Relaxed structures from a DFT study of O on C's site at the Si core of the basal 30° Shockley partial in SiC (P63mc)

They can include metastable forms and reference structures, such as a clean host or a free molecule. Learned potentials proposed many of the starting structures, and made any amorphous part.

The defect in the perfect supercell (C447OSi448, charge +1, net moment 1 μB), relaxed in r2SCAN:
896
Lattice="18.6574 -20.1532 -1.5388 18.6574 20.1532 1.5388 0 0 12.3107" pbc="T T T"
Si 17.759 -17.639 0
C 17.771 -15.752 0
Si 15.99 -15.119 0
Si 21.332 -15.117 0
C 15.994 -13.233 0
C 21.325 -13.231 0
Si 14.215 -12.598 0
Si 19.548 -12.598 0
Si 24.881 -12.592 0
C 14.216 -10.705 0
C 19.546 -10.705 0
C 24.877 -10.7 0
Si 10.662 -10.078 0
Si 15.993 -10.08 0
Si 21.323 -10.078 0
Si 26.654 -10.076 0
C 10.662 -8.189 0
C 15.993 -8.192 0
C 21.322 -8.191 0
C 26.652 -8.188 0
Si 7.108 -7.556 0
Si 12.439 -7.559 0
Si 17.769 -7.56 0
Si 23.099 -7.558 0
Si 28.428 -7.558 0
C 7.105 -5.66 0.001
C 12.439 -5.665 0
C 17.769 -5.665 0
C 23.098 -5.664 0
C 28.427 -5.664 0
Si 5.331 -5.035 -0.001
Si 10.664 -5.04 0
Si 15.993 -5.041 0
Si 21.321 -5.04 0
Si 26.65 -5.04 0
Si 31.976 -5.043 -0.001
C 10.664 -3.151 0
C 15.993 -3.152 0
C 21.322 -3.151 0
C 26.65 -3.151 0
C 31.976 -3.153 -0.001
C 5.327 -3.145 0.002
Si 3.558 -2.51 -0.006
Si 8.89 -2.518 0
Si 14.218 -2.52 0
Si 19.545 -2.52 0
Si 24.873 -2.52 0
Si 30.197 -2.521 0
C 3.597 -0.62 -0.026
C 8.893 -0.623 -0.001
C 14.218 -0.625 0
C 19.546 -0.625 0
C 24.874 -0.625 0
C 30.199 -0.626 -0.001
C 35.5 -0.632 -0.008
Si 10.671 0 -0.001
Si 15.995 -0.002 0
Si 21.322 -0.001 0
Si 26.649 -0.001 0
C 18.669 -18.306 1.513
Si 20.447 -17.634 1.537
C 15.103 -15.744 1.538
C 20.436 -15.746 1.538
Si 18.661 -15.118 1.537
C 13.327 -13.23 1.539
C 18.659 -13.233 1.538
C 23.993 -13.221 1.541
Si 16.881 -12.599 1.539
Si 22.215 -12.595 1.539
C 11.55 -10.702 1.539
C 16.881 -10.706 1.539
C 22.212 -10.703 1.539
Si 13.328 -10.079 1.539
Si 18.658 -10.08 1.539
Si 23.989 -10.077 1.539
C 7.996 -8.187 1.539
C 13.327 -8.191 1.539
C 18.657 -8.192 1.539
C 23.987 -8.189 1.539
C 29.317 -8.189 1.539
Si 9.774 -7.558 1.539
Si 15.104 -7.56 1.539
Si 20.434 -7.559 1.539
Si 25.763 -7.558 1.539
C 9.773 -5.663 1.539
C 15.104 -5.665 1.539
C 20.434 -5.665 1.539
C 25.763 -5.663 1.539
C 31.092 -5.664 1.539
Si 7.998 -5.038 1.539
Si 13.328 -5.041 1.539
Si 18.657 -5.041 1.539
Si 23.986 -5.04 1.539
Si 29.313 -5.041 1.539
C 13.329 -3.152 1.539
C 18.657 -3.152 1.539
C 23.986 -3.151 1.539
C 29.313 -3.152 1.539
C 7.998 -3.149 1.539
Si 6.226 -2.516 1.539
Si 11.554 -2.52 1.539
Si 16.881 -2.521 1.539
Si 22.209 -2.52 1.539
Si 27.535 -2.52 1.539
Si 32.855 -2.524 1.539
C 6.234 -0.621 1.539
C 11.555 -0.625 1.539
C 16.882 -0.626 1.539
C 22.21 -0.625 1.539
C 27.537 -0.625 1.539
C 32.855 -0.629 1.539
Si 8.013 0.003 1.539
Si 13.332 -0.001 1.539
Si 18.658 -0.001 1.539
Si 23.985 -0.001 1.539
Si 29.31 -0.001 1.539
Si 34.616 0 1.539
Si 2.922 0.108 1.539
C 2.705 1.943 1.539
C 8.006 1.891 1.539
C 13.331 1.888 1.539
C 18.659 1.888 1.539
C 23.987 1.888 1.539
C 29.316 1.887 1.539
C 34.643 1.882 1.539
Si 4.483 2.548 1.539
Si 9.784 2.522 1.539
Si 15.108 2.519 1.539
Si 20.435 2.519 1.539
Si 25.763 2.519 1.539
Si 31.09 2.519 1.539
C 4.462 4.433 1.539
C 9.779 4.415 1.539
C 15.107 4.414 1.539
C 20.435 4.415 1.539
C 25.765 4.414 1.539
C 31.095 4.412 1.539
Si 8.005 5.042 1.539
Si 13.33 5.037 1.539
Si 18.659 5.037 1.539
Si 23.988 5.038 1.539
Si 29.316 5.038 1.539
C 7.999 6.929 1.539
C 13.328 6.926 1.539
C 18.658 6.927 1.539
C 23.988 6.928 1.539
C 29.319 6.926 1.539
Si 11.552 7.557 1.539
Si 16.881 7.556 1.539
Si 22.211 7.558 1.539
Si 27.541 7.558 1.539
C 11.55 9.452 1.539
C 16.881 9.453 1.539
C 22.211 9.455 1.539
C 27.542 9.453 1.539
Si 13.326 10.074 1.539
Si 18.657 10.074 1.539
Si 23.988 10.078 1.54
C 13.324 11.964 1.539
C 18.656 11.967 1.539
C 23.986 11.971 1.541
Si 15.099 12.591 1.538
Si 20.433 12.595 1.539
C 15.098 14.488 1.538
C 20.429 14.498 1.539
Si 18.647 15.097 1.535
C 18.638 17.003 1.533
Si 16.85 17.622 1.533
Si 17.768 -17.649 3.077
C 17.774 -15.756 3.071
Si 15.992 -15.121 3.076
Si 21.328 -15.115 3.078
C 15.995 -13.234 3.077
C 21.324 -13.23 3.077
Si 14.216 -12.599 3.078
Si 19.547 -12.599 3.077
Si 24.881 -12.592 3.079
C 14.216 -10.705 3.078
C 19.546 -10.706 3.078
C 24.877 -10.7 3.079
Si 10.662 -10.078 3.078
Si 15.993 -10.08 3.078
Si 21.323 -10.079 3.078
Si 26.654 -10.076 3.078
C 10.662 -8.189 3.078
C 15.993 -8.192 3.078
C 21.322 -8.191 3.078
C 26.652 -8.188 3.078
Si 7.108 -7.556 3.077
Si 12.439 -7.559 3.078
Si 17.769 -7.56 3.078
Si 23.098 -7.558 3.078
Si 28.428 -7.558 3.078
C 7.105 -5.66 3.077
C 12.439 -5.665 3.078
C 17.769 -5.666 3.078
C 23.098 -5.664 3.078
C 28.427 -5.664 3.078
Si 5.331 -5.035 3.079
Si 10.664 -5.04 3.078
Si 15.993 -5.041 3.078
Si 21.321 -5.04 3.078
Si 26.649 -5.04 3.078
Si 31.976 -5.043 3.078
C 10.664 -3.151 3.078
C 15.993 -3.152 3.078
C 21.322 -3.151 3.078
C 26.65 -3.151 3.078
C 31.976 -3.153 3.079
C 5.327 -3.145 3.075
Si 3.558 -2.51 3.084
Si 8.89 -2.518 3.078
Si 14.218 -2.521 3.078
Si 19.545 -2.52 3.078
Si 24.873 -2.52 3.078
Si 30.197 -2.521 3.079
C 3.597 -0.62 3.104
C 8.893 -0.623 3.079
C 14.218 -0.626 3.078
C 19.546 -0.625 3.078
C 24.874 -0.625 3.078
C 30.199 -0.626 3.079
C 35.5 -0.633 3.086
Si 5.372 0.011 3.087
Si 10.671 0 3.078
Si 15.995 -0.002 3.078
Si 21.322 -0.001 3.078
Si 26.649 -0.001 3.078
Si 31.969 -0.002 3.08
Si 37.236 -0.012 3.122
C 5.348 1.897 3.081
C 10.668 1.889 3.078
C 15.995 1.888 3.078
C 21.323 1.888 3.078
C 26.651 1.888 3.078
C 31.98 1.885 3.078
Si 7.125 2.527 3.081
Si 12.445 2.519 3.078
Si 17.771 2.519 3.078
Si 23.099 2.519 3.078
Si 28.426 2.519 3.078
Si 33.752 2.518 3.079
C 7.117 4.418 3.079
C 12.442 4.414 3.078
C 17.771 4.414 3.078
C 23.1 4.415 3.078
C 28.43 4.414 3.078
Si 5.343 5.048 3.08
Si 10.667 5.039 3.078
Si 15.995 5.037 3.078
Si 21.323 5.038 3.078
Si 26.652 5.038 3.078
Si 31.981 5.037 3.078
C 10.664 6.927 3.078
C 15.993 6.927 3.078
C 21.323 6.928 3.078
C 26.653 6.927 3.078
Si 8.888 7.559 3.078
Si 14.216 7.556 3.078
Si 19.547 7.557 3.078
Si 24.876 7.559 3.078
Si 30.207 7.557 3.078
C 8.885 9.453 3.078
C 14.215 9.452 3.078
C 19.546 9.454 3.078
C 24.876 9.455 3.078
Si 10.661 10.075 3.078
Si 15.991 10.073 3.078
Si 21.323 10.076 3.078
Si 26.654 10.077 3.078
C 15.989 11.964 3.078
C 21.32 11.969 3.078
Si 12.435 12.593 3.078
Si 17.764 12.589 3.078
Si 23.095 12.602 3.078
C 17.762 14.489 3.078
C 23.088 14.509 3.078
Si 15.981 15.106 3.078
Si 21.309 15.125 3.078
C 15.979 16.999 3.078
C 21.285 17.06 3.078
Si 19.483 17.559 3.078
O 19.133 19.356 3.078
C 18.662 -18.275 4.612
Si 20.44 -17.634 4.617
C 15.105 -15.743 4.616
C 20.438 -15.744 4.616
Si 18.661 -15.122 4.615
C 13.328 -13.23 4.617
C 18.658 -13.235 4.615
C 23.99 -13.227 4.617
Si 16.881 -12.6 4.616
Si 22.214 -12.596 4.616
C 11.55 -10.702 4.616
C 16.881 -10.706 4.616
C 22.211 -10.703 4.616
Si 13.327 -10.079 4.616
Si 18.658 -10.08 4.617
Si 23.988 -10.077 4.617
C 7.995 -8.187 4.616
C 13.327 -8.191 4.616
C 18.657 -8.192 4.617
C 23.987 -8.189 4.617
C 29.317 -8.189 4.617
Si 9.774 -7.558 4.616
Si 15.104 -7.56 4.617
Si 20.434 -7.559 4.617
Si 25.763 -7.558 4.617
C 9.773 -5.663 4.616
C 15.104 -5.665 4.617
C 20.434 -5.665 4.616
C 25.763 -5.663 4.617
C 31.092 -5.664 4.617
Si 7.998 -5.039 4.616
Si 13.328 -5.041 4.617
Si 18.657 -5.041 4.617
Si 23.985 -5.04 4.617
Si 29.313 -5.041 4.617
C 13.329 -3.152 4.617
C 18.657 -3.152 4.616
C 23.986 -3.151 4.617
C 29.314 -3.152 4.617
C 7.998 -3.15 4.616
Si 6.225 -2.516 4.618
Si 11.554 -2.52 4.617
Si 16.881 -2.521 4.617
Si 22.209 -2.52 4.616
Si 27.536 -2.52 4.617
Si 32.858 -2.524 4.62
C 0.892 -0.638 4.577
C 6.239 -0.622 4.625
C 11.555 -0.625 4.617
C 16.882 -0.626 4.616
C 22.21 -0.625 4.616
C 27.537 -0.625 4.617
C 32.857 -0.629 4.62
Si 2.676 0.006 4.614
Si 8.014 0.002 4.622
Si 13.332 -0.001 4.617
Si 18.659 -0.001 4.616
Si 23.985 -0.001 4.617
Si 29.311 -0.001 4.618
Si 34.622 -0.002 4.63
C 2.67 1.887 4.613
C 8.006 1.89 4.619
C 13.331 1.888 4.617
C 18.659 1.888 4.616
C 23.987 1.888 4.617
C 29.316 1.887 4.617
C 34.648 1.882 4.615
Si 4.454 2.525 4.616
Si 9.783 2.521 4.618
Si 15.108 2.519 4.617
Si 20.435 2.519 4.616
Si 25.763 2.52 4.617
Si 31.09 2.519 4.618
C 4.447 4.416 4.615
C 9.779 4.415 4.617
C 15.107 4.414 4.617
C 20.436 4.415 4.616
C 25.765 4.415 4.617
C 31.095 4.412 4.617
Si 8.004 5.041 4.618
Si 13.331 5.037 4.617
Si 18.659 5.037 4.616
Si 23.988 5.038 4.616
Si 29.317 5.038 4.617
C 7.999 6.928 4.617
C 13.328 6.926 4.617
C 18.658 6.927 4.616
C 23.988 6.928 4.616
C 29.319 6.926 4.617
Si 11.552 7.557 4.617
Si 16.881 7.556 4.617
Si 22.211 7.558 4.616
Si 27.541 7.558 4.617
C 11.55 9.452 4.617
C 16.881 9.453 4.617
C 22.211 9.455 4.616
C 27.542 9.453 4.616
Si 13.326 10.074 4.617
Si 18.657 10.074 4.617
Si 23.988 10.078 4.615
C 13.324 11.964 4.617
C 18.656 11.967 4.617
C 23.986 11.971 4.615
Si 15.099 12.591 4.617
Si 20.433 12.595 4.616
C 15.098 14.488 4.617
C 20.429 14.498 4.617
Si 18.647 15.097 4.62
C 18.638 17.003 4.622
Si 16.85 17.622 4.623
Si 17.769 -17.639 6.155
C 17.772 -15.748 6.155
Si 15.993 -15.118 6.155
Si 21.327 -15.116 6.155
C 15.994 -13.232 6.155
C 21.324 -13.23 6.155
Si 14.215 -12.598 6.155
Si 19.547 -12.601 6.155
Si 24.879 -12.595 6.155
C 14.216 -10.704 6.155
C 19.546 -10.707 6.155
C 24.877 -10.701 6.155
Si 10.662 -10.078 6.155
Si 15.993 -10.08 6.155
Si 21.323 -10.079 6.155
Si 26.654 -10.077 6.155
C 10.661 -8.189 6.155
C 15.993 -8.192 6.155
C 21.322 -8.191 6.155
C 26.652 -8.189 6.155
Si 7.108 -7.557 6.155
Si 12.439 -7.559 6.155
Si 17.769 -7.56 6.155
Si 23.098 -7.558 6.155
Si 28.428 -7.559 6.155
C 7.107 -5.661 6.155
C 12.439 -5.665 6.155
C 17.769 -5.666 6.155
C 23.098 -5.664 6.155
C 28.427 -5.664 6.155
Si 5.333 -5.039 6.156
Si 10.663 -5.04 6.155
Si 15.993 -5.041 6.155
Si 21.321 -5.04 6.155
Si 26.649 -5.04 6.155
Si 31.977 -5.043 6.157
C 10.664 -3.151 6.155
C 15.993 -3.152 6.155
C 21.322 -3.151 6.155
C 26.649 -3.151 6.155
C 31.977 -3.153 6.158
C 5.331 -3.148 6.155
Si 3.557 -2.519 6.157
Si 8.889 -2.519 6.156
Si 14.218 -2.521 6.155
Si 19.545 -2.52 6.155
Si 24.872 -2.52 6.155
Si 30.198 -2.521 6.157
C 3.553 -0.624 6.153
C 8.894 -0.624 6.159
C 14.219 -0.626 6.155
C 19.546 -0.625 6.155
C 24.873 -0.625 6.155
C 30.2 -0.626 6.157
C 35.535 -0.629 6.153
Si 5.339 0.002 6.155
Si 10.671 -0.001 6.157
Si 15.995 -0.002 6.155
Si 21.322 -0.001 6.155
Si 26.648 -0.001 6.156
Si 31.972 -0.002 6.159
C 5.335 1.889 6.155
C 10.668 1.888 6.156
C 15.995 1.887 6.155
C 21.323 1.888 6.155
C 26.651 1.888 6.155
C 31.983 1.886 6.156
Si 7.116 2.521 6.156
Si 12.445 2.519 6.156
Si 17.771 2.519 6.155
Si 23.099 2.519 6.155
Si 28.427 2.52 6.156
Si 33.757 2.519 6.157
C 7.112 4.415 6.155
C 12.442 4.414 6.156
C 17.771 4.414 6.155
C 23.1 4.415 6.155
C 28.43 4.414 6.155
Si 5.336 5.04 6.156
Si 10.667 5.039 6.156
Si 15.995 5.037 6.155
Si 21.323 5.038 6.155
Si 26.652 5.038 6.155
Si 31.983 5.037 6.155
C 10.664 6.927 6.156
C 15.993 6.927 6.155
C 21.323 6.928 6.155
C 26.653 6.927 6.155
Si 8.888 7.559 6.156
Si 14.217 7.556 6.155
Si 19.547 7.557 6.155
Si 24.876 7.559 6.155
Si 30.207 7.557 6.155
C 8.885 9.453 6.156
C 14.215 9.452 6.155
C 19.546 9.454 6.155
C 24.876 9.455 6.154
Si 10.661 10.075 6.156
Si 15.991 10.073 6.156
Si 21.323 10.076 6.155
Si 26.654 10.076 6.155
C 15.99 11.964 6.156
C 21.322 11.968 6.155
Si 12.435 12.593 6.156
Si 17.765 12.591 6.157
Si 23.1 12.596 6.155
C 17.763 14.49 6.158
C 23.099 14.494 6.155
Si 15.982 15.107 6.158
Si 21.325 15.112 6.157
C 15.98 16.997 6.16
C 21.323 17.005 6.154
Si 19.548 17.619 6.158
C 18.662 -18.275 7.698
Si 20.44 -17.634 7.694
C 15.105 -15.743 7.694
C 20.438 -15.744 7.695
Si 18.661 -15.122 7.695
C 13.328 -13.229 7.694
C 18.658 -13.235 7.695
C 23.99 -13.227 7.694
Si 16.881 -12.6 7.694
Si 22.214 -12.596 7.694
C 11.55 -10.702 7.694
C 16.881 -10.706 7.694
C 22.211 -10.703 7.694
Si 13.327 -10.079 7.694
Si 18.658 -10.08 7.694
Si 23.988 -10.077 7.694
C 7.996 -8.188 7.694
C 13.327 -8.191 7.694
C 18.657 -8.193 7.694
C 23.987 -8.189 7.694
C 29.317 -8.189 7.694
Si 9.774 -7.558 7.694
Si 15.104 -7.56 7.694
Si 20.434 -7.559 7.694
Si 25.763 -7.558 7.694
C 9.773 -5.663 7.694
C 15.104 -5.665 7.694
C 20.434 -5.665 7.694
C 25.763 -5.663 7.694
C 31.091 -5.665 7.694
Si 7.998 -5.039 7.694
Si 13.328 -5.041 7.694
Si 18.657 -5.041 7.694
Si 23.985 -5.04 7.694
Si 29.313 -5.041 7.694
C 13.329 -3.152 7.694
C 18.657 -3.152 7.694
C 23.986 -3.151 7.694
C 29.313 -3.152 7.694
C 7.997 -3.149 7.694
Si 6.223 -2.518 7.694
Si 11.554 -2.52 7.694
Si 16.881 -2.521 7.694
Si 22.209 -2.52 7.694
Si 27.535 -2.52 7.694
Si 32.865 -2.523 7.694
C 0.89 -0.629 7.694
C 6.221 -0.623 7.694
C 11.557 -0.625 7.694
C 16.882 -0.626 7.694
C 22.21 -0.625 7.694
C 27.537 -0.625 7.694
C 32.87 -0.627 7.694
Si 2.671 0 7.694
Si 8.004 0 7.694
Si 13.333 -0.001 7.694
Si 18.659 -0.001 7.694
Si 23.985 -0.001 7.694
Si 29.31 -0.001 7.694
Si 34.644 -0.004 7.694
C 2.668 1.886 7.694
C 8.001 1.888 7.694
C 13.332 1.887 7.694
C 18.659 1.888 7.694
C 23.987 1.888 7.694
C 29.317 1.888 7.694
C 34.651 1.883 7.694
Si 4.449 2.521 7.694
Si 9.78 2.52 7.694
Si 15.108 2.519 7.694
Si 20.435 2.519 7.694
Si 25.762 2.52 7.694
Si 31.091 2.519 7.694
C 4.446 4.413 7.694
C 9.777 4.414 7.694
C 15.107 4.414 7.694
C 20.436 4.415 7.694
C 25.765 4.415 7.694
C 31.096 4.412 7.694
Si 8.001 5.039 7.694
Si 13.331 5.037 7.694
Si 18.659 5.037 7.694
Si 23.988 5.038 7.694
Si 29.317 5.038 7.694
C 7.998 6.927 7.694
C 13.329 6.926 7.694
C 18.659 6.927 7.694
C 23.988 6.928 7.694
C 29.319 6.926 7.694
Si 11.552 7.557 7.694
Si 16.881 7.556 7.694
Si 22.211 7.558 7.694
Si 27.541 7.558 7.694
C 11.55 9.452 7.694
C 16.881 9.452 7.694
C 22.211 9.454 7.694
C 27.542 9.453 7.694
Si 13.326 10.074 7.694
Si 18.657 10.074 7.694
Si 23.988 10.076 7.694
C 13.325 11.963 7.694
C 18.656 11.966 7.694
C 23.987 11.967 7.694
Si 15.1 12.591 7.695
Si 20.433 12.594 7.694
C 15.099 14.488 7.696
C 20.433 14.492 7.694
Si 18.655 15.109 7.696
C 18.654 17.002 7.693
Si 16.873 17.628 7.696
Si 18.652 20.149 7.691
Si 17.768 -17.649 9.234
C 17.774 -15.756 9.239
Si 15.992 -15.121 9.234
Si 21.328 -15.115 9.233
C 15.995 -13.234 9.233
C 21.324 -13.23 9.234
Si 14.216 -12.599 9.233
Si 19.547 -12.599 9.233
Si 24.881 -12.592 9.231
C 14.216 -10.705 9.233
C 19.546 -10.706 9.233
C 24.877 -10.7 9.232
Si 10.662 -10.078 9.233
Si 15.993 -10.08 9.233
Si 21.323 -10.079 9.233
Si 26.654 -10.076 9.233
C 10.661 -8.189 9.233
C 15.993 -8.192 9.233
C 21.322 -8.191 9.233
C 26.652 -8.188 9.233
Si 7.108 -7.557 9.233
Si 12.439 -7.559 9.233
Si 17.769 -7.56 9.233
Si 23.098 -7.558 9.233
Si 28.428 -7.559 9.233
C 7.107 -5.661 9.233
C 12.439 -5.665 9.233
C 17.769 -5.666 9.233
C 23.098 -5.664 9.233
C 28.427 -5.664 9.233
Si 5.333 -5.039 9.233
Si 10.663 -5.04 9.233
Si 15.993 -5.041 9.233
Si 21.321 -5.04 9.233
Si 26.649 -5.04 9.233
Si 31.977 -5.043 9.232
C 10.664 -3.151 9.233
C 15.993 -3.152 9.233
C 21.322 -3.151 9.233
C 26.65 -3.151 9.233
C 31.977 -3.153 9.231
C 5.331 -3.148 9.234
Si 3.557 -2.519 9.231
Si 8.889 -2.519 9.233
Si 14.218 -2.521 9.233
Si 19.545 -2.52 9.233
Si 24.872 -2.52 9.233
Si 30.198 -2.521 9.232
C 3.553 -0.624 9.235
C 8.894 -0.624 9.23
C 14.219 -0.626 9.233
C 19.546 -0.625 9.233
C 24.873 -0.625 9.233
C 30.2 -0.626 9.231
C 35.535 -0.629 9.236
Si 5.339 0.002 9.233
Si 10.671 -0.001 9.231
Si 15.995 -0.002 9.233
Si 21.322 -0.001 9.233
Si 26.648 -0.001 9.233
Si 31.972 -0.002 9.229
C 5.335 1.889 9.233
C 10.668 1.888 9.232
C 15.995 1.887 9.233
C 21.323 1.888 9.233
C 26.651 1.888 9.233
C 31.983 1.886 9.233
Si 7.116 2.521 9.233
Si 12.445 2.519 9.232
Si 17.771 2.519 9.233
Si 23.099 2.519 9.233
Si 28.427 2.52 9.233
Si 33.757 2.519 9.231
C 7.112 4.415 9.233
C 12.442 4.414 9.233
C 17.771 4.414 9.233
C 23.1 4.415 9.233
C 28.43 4.414 9.233
Si 5.336 5.04 9.233
Si 10.667 5.039 9.232
Si 15.995 5.037 9.233
Si 21.323 5.038 9.233
Si 26.652 5.038 9.233
Si 31.983 5.037 9.233
C 10.664 6.927 9.233
C 15.993 6.927 9.233
C 21.323 6.928 9.233
C 26.653 6.927 9.233
Si 8.888 7.559 9.232
Si 14.217 7.556 9.233
Si 19.547 7.557 9.233
Si 24.876 7.558 9.233
Si 30.207 7.557 9.233
C 8.885 9.453 9.233
C 14.215 9.452 9.233
C 19.546 9.453 9.233
C 24.876 9.454 9.233
Si 10.661 10.075 9.233
Si 15.992 10.073 9.233
Si 21.323 10.075 9.233
Si 26.654 10.076 9.233
C 15.991 11.964 9.233
C 21.322 11.967 9.233
Si 12.435 12.593 9.233
Si 17.767 12.592 9.233
Si 23.1 12.595 9.233
C 17.766 14.49 9.233
C 23.099 14.492 9.233
Si 15.987 15.109 9.233
Si 21.324 15.112 9.233
C 15.988 17 9.233
C 21.323 17.003 9.233
Si 19.547 17.628 9.233
C 18.669 -18.306 10.798
Si 20.447 -17.634 10.774
C 15.103 -15.744 10.772
C 20.436 -15.746 10.772
Si 18.661 -15.118 10.773
C 13.327 -13.23 10.772
C 18.659 -13.233 10.773
C 23.993 -13.221 10.77
Si 16.881 -12.599 10.772
Si 22.215 -12.595 10.771
C 11.55 -10.702 10.772
C 16.881 -10.706 10.772
C 22.212 -10.703 10.772
Si 13.327 -10.079 10.772
Si 18.658 -10.08 10.772
Si 23.989 -10.077 10.771
C 7.995 -8.187 10.772
C 13.327 -8.191 10.772
C 18.657 -8.192 10.772
C 23.987 -8.189 10.772
C 29.317 -8.189 10.772
Si 9.774 -7.558 10.772
Si 15.104 -7.56 10.772
Si 20.434 -7.559 10.772
Si 25.763 -7.558 10.772
C 9.773 -5.663 10.772
C 15.104 -5.665 10.772
C 20.434 -5.665 10.772
C 25.763 -5.663 10.772
C 31.092 -5.664 10.771
Si 7.998 -5.039 10.772
Si 13.328 -5.041 10.772
Si 18.657 -5.041 10.772
Si 23.985 -5.04 10.772
Si 29.313 -5.041 10.772
C 13.329 -3.152 10.772
C 18.657 -3.152 10.772
C 23.986 -3.151 10.772
C 29.314 -3.152 10.771
C 7.998 -3.15 10.773
Si 6.225 -2.516 10.771
Si 11.554 -2.52 10.772
Si 16.881 -2.521 10.772
Si 22.209 -2.52 10.772
Si 27.536 -2.52 10.771
Si 32.858 -2.524 10.769
C 0.892 -0.638 10.811
C 6.239 -0.622 10.763
C 11.555 -0.625 10.771
C 16.882 -0.626 10.772
C 22.21 -0.625 10.772
C 27.537 -0.625 10.771
C 32.857 -0.629 10.768
Si 2.677 0.006 10.774
Si 8.014 0.002 10.767
Si 13.332 -0.001 10.771
Si 18.659 -0.001 10.772
Si 23.985 -0.001 10.772
Si 29.311 -0.001 10.771
Si 34.622 -0.002 10.759
C 2.67 1.887 10.775
C 8.006 1.89 10.77
C 13.331 1.888 10.771
C 18.659 1.888 10.772
C 23.987 1.888 10.772
C 29.316 1.887 10.771
C 34.648 1.882 10.773
Si 4.454 2.525 10.772
Si 9.783 2.521 10.77
Si 15.108 2.519 10.772
Si 20.435 2.519 10.772
Si 25.763 2.52 10.772
Si 31.09 2.519 10.771
C 4.447 4.416 10.773
C 9.779 4.415 10.771
C 15.107 4.414 10.772
C 20.436 4.415 10.772
C 25.765 4.414 10.772
C 31.095 4.412 10.772
Si 8.004 5.041 10.77
Si 13.331 5.037 10.772
Si 18.659 5.037 10.772
Si 23.988 5.038 10.772
Si 29.317 5.038 10.772
C 7.999 6.928 10.771
C 13.329 6.926 10.772
C 18.659 6.927 10.772
C 23.988 6.928 10.772
C 29.319 6.926 10.772
Si 11.552 7.557 10.772
Si 16.881 7.556 10.772
Si 22.211 7.558 10.772
Si 27.541 7.558 10.772
C 11.55 9.452 10.772
C 16.881 9.452 10.772
C 22.211 9.454 10.772
C 27.542 9.453 10.772
Si 13.326 10.074 10.772
Si 18.657 10.074 10.772
Si 23.988 10.076 10.772
C 13.325 11.963 10.772
C 18.656 11.966 10.772
C 23.987 11.967 10.772
Si 15.1 12.591 10.771
Si 20.433 12.594 10.772
C 15.099 14.488 10.77
C 20.433 14.492 10.772
Si 18.655 15.109 10.77
C 18.654 17.002 10.773
Si 16.873 17.628 10.771
Si 18.652 20.149 10.775
Si 5.372 0.011 12.302
Si 31.969 -0.002 12.308
Si 37.236 -0.012 12.267
C 5.348 1.897 12.308
C 10.668 1.889 12.31
C 15.995 1.888 12.311
C 21.323 1.888 12.311
C 26.651 1.888 12.311
C 31.98 1.885 12.31
Si 7.125 2.527 12.308
Si 12.445 2.519 12.31
Si 17.771 2.519 12.311
Si 23.099 2.519 12.311
Si 28.426 2.519 12.31
Si 33.752 2.518 12.309
C 7.117 4.418 12.31
C 12.443 4.414 12.311
C 17.771 4.414 12.311
C 23.1 4.415 12.311
C 28.43 4.414 12.311
Si 5.343 5.048 12.308
Si 10.667 5.039 12.31
Si 15.995 5.037 12.311
Si 21.323 5.038 12.311
Si 26.652 5.038 12.311
Si 31.981 5.037 12.311
C 10.664 6.927 12.31
C 15.993 6.927 12.311
C 21.323 6.928 12.311
C 26.653 6.927 12.311
Si 8.888 7.559 12.31
Si 14.216 7.556 12.311
Si 19.547 7.557 12.311
Si 24.876 7.559 12.311
Si 30.207 7.557 12.311
C 8.885 9.453 12.31
C 14.215 9.452 12.311
C 19.546 9.454 12.311
C 24.876 9.455 12.312
Si 10.661 10.075 12.311
Si 15.991 10.073 12.31
Si 21.323 10.076 12.311
Si 26.654 10.076 12.311
C 15.99 11.964 12.31
C 21.322 11.968 12.311
Si 12.435 12.593 12.31
Si 17.765 12.591 12.309
Si 23.1 12.596 12.31
C 17.763 14.49 12.308
C 23.099 14.494 12.311
Si 15.982 15.107 12.308
Si 21.325 15.112 12.309
C 15.98 16.997 12.306
C 21.323 17.005 12.312
Si 19.548 17.619 12.307
